Relaxed structures from a DFT study of gaseous TeCl2; name: tellurium dichloride

They can include metastable forms and fragments. An ion may have rearranged or come apart. Learned potentials proposed many of the starting structures.

The neutral form of TeCl2 (2 Cl and 1 Te atoms, singlet), relaxed in ωB97X-D3(BJ):
3
pbc="F F F"
Te -0.413 0.563 -0.728
Cl -1.076 0.181 1.45
Cl 1.489 -0.745 -0.722

The cation of TeCl2 (2 Cl and 1 Te atoms, charge +1, doublet), relaxed in ωB97X-D3(BJ):
3
pbc="F F F"
Te -0.351 0.482 -0.746
Cl -1.131 0.297 1.335
Cl 1.482 -0.779 -0.589

The anion of TeCl2 (2 Cl and 1 Te atoms, charge -1, doublet), relaxed in ωB97X-D3(BJ):
3
pbc="F F F"
Te -0.002 0.001 0.001
Cl 1.795 1.687 0.706
Cl -1.793 -1.688 -0.707
